Relaxed surfaces of Y2ThNi2 (Immm)

Miller indices refer to the conventional cell with roughly a = 3.8 Å, b = 6.3 Å, c = 9.7 Å. A slab's termination, or an adsorbate's site, needn't be the most stable one. Unless it was free, the lattice is the bulk crystal's, which may come from another functional.

A (001) slab (6 Ni, 3 Th and 6 Y atoms), relaxed in r2SCAN:
15
Lattice="3.7445 0 0 0 6.2719 0 0 0 29.0359" pbc="T T F"
Y 0 0 8.032
Th 0 3.136 9.504
Ni 1.872 1.239 9.722
Ni 1.872 5.033 9.722
Y 0 0 11.548
Y 1.872 3.136 12.627
Th 1.872 0 14.518
Ni 0 1.888 14.518
Ni 0 4.384 14.518
Y 1.872 3.136 16.409
Y 0 0 17.488
Ni 1.872 1.239 19.314
Ni 1.872 5.033 19.314
Th 0 3.136 19.532
Y 0 0 21.004

A (013) slab (12 Ni, 6 Th and 12 Y atoms), relaxed in r2SCAN:
30
Lattice="3.7445 0 0 1.8723 10.5878 0 0 0 31.7275" pbc="T T F"
Th 3.745 4.909 8.137
Ni 1.873 6.624 8.613
Y 3.744 1.466 8.704
Y 3.745 8.553 8.888
Ni 1.872 3.565 9.56
Ni 1.872 1.201 10.75
Y 1.872 6.324 11.331
Th 1.873 9.969 11.506
Y 3.745 3.125 11.743
Ni 3.745 8.323 12.359
Ni 3.745 6.139 13.632
Y 1.872 0.828 14.213
Th 1.872 4.456 14.446
Y 1.872 8.087 14.631
Ni 3.745 2.784 15.299
Ni 3.744 0.557 16.428
Y 3.744 5.841 17.096
Th 3.744 9.472 17.282
Y 1.872 2.512 17.514
Ni 1.872 7.789 18.095
Ni 1.872 5.606 19.369
Y 3.744 0.216 19.985
Th 3.744 3.959 20.221
Y 3.744 7.604 20.397
Ni 1.872 2.14 20.978
Ni 3.744 10.363 22.168
Y 1.871 5.375 22.839
Y 3.745 1.875 23.023
Ni 3.744 7.305 23.114
Th 1.872 9.019 23.591

A (114) slab (12 Ni, 6 Th and 12 Y atoms), relaxed in r2SCAN:
30
Lattice="7.3047 0 0 -0.1867 8.0586 0 0 0 26.3249" pbc="T T F"
Y 0.001 5.96 7.968
Th 4.281 4.14 8.173
Ni 6.718 3.198 8.392
Y 1.593 1.466 8.846
Ni 1.851 4.127 9.042
Y 5.418 0.81 9.682
Ni 5.18 5.817 9.947
Th 2.592 6.495 10.224
Ni -0.016 7.078 10.394
Y 7.07 4.015 10.879
Y 3.442 3.317 11.636
Ni 3.368 0.377 11.858
Th 0.766 0.937 12.168
Ni 5.501 1.488 12.486
Y 5.189 6.595 12.697
Y 1.556 5.87 13.628
Ni 1.43 2.918 13.839
Th 6.165 3.469 14.157
Ni 3.564 4.029 14.466
Y 3.49 1.089 14.689
Y 7.166 0.391 15.445
Ni 6.76 5.386 15.931
Th 4.153 5.97 16.101
Ni 1.564 6.648 16.378
Y 1.514 3.596 16.643
Ni 5.08 0.279 17.283
Y 5.339 2.94 17.479
Ni 0.214 1.209 17.933
Th 2.65 0.266 18.151
Y 6.744 6.504 18.356

A (112) slab (12 Ni, 6 Th and 12 Y atoms), relaxed in r2SCAN:
30
Lattice="6.0773 0 0 -2.0828 7.0015 0 0 0 30.1028" pbc="T T F"
Y 3.656 3.091 8.146
Ni -1.328 5.645 8.151
Th 0.722 1.174 8.313
Y 1.635 6.227 8.697
Ni 0.089 3.703 8.935
Ni 2.134 0.931 10.48
Y -1.39 5.424 10.762
Th 1.718 3.501 11.032
Y 4.851 1.638 11.288
Ni 1.42 6.092 11.531
Ni 3.225 3.26 13.208
Y 1.877 0.751 13.382
Th 2.888 5.865 13.723
Y -0.088 3.984 14.046
Ni 4.671 1.456 14.169
Ni 4.334 5.618 15.934
Y 3.015 3.089 16.057
Th 0.039 1.209 16.38
Y 1.05 6.322 16.721
Ni -0.298 3.813 16.895
Ni 1.507 0.982 18.572
Y 4.153 5.435 18.814
Th 1.209 3.572 19.071
Y 4.317 1.649 19.341
Ni 0.793 6.142 19.622
Ni 2.838 3.37 21.168
Y 1.292 0.846 21.406
Th 2.205 5.899 21.789
Ni 4.255 1.428 21.952
Y -0.729 3.982 21.957
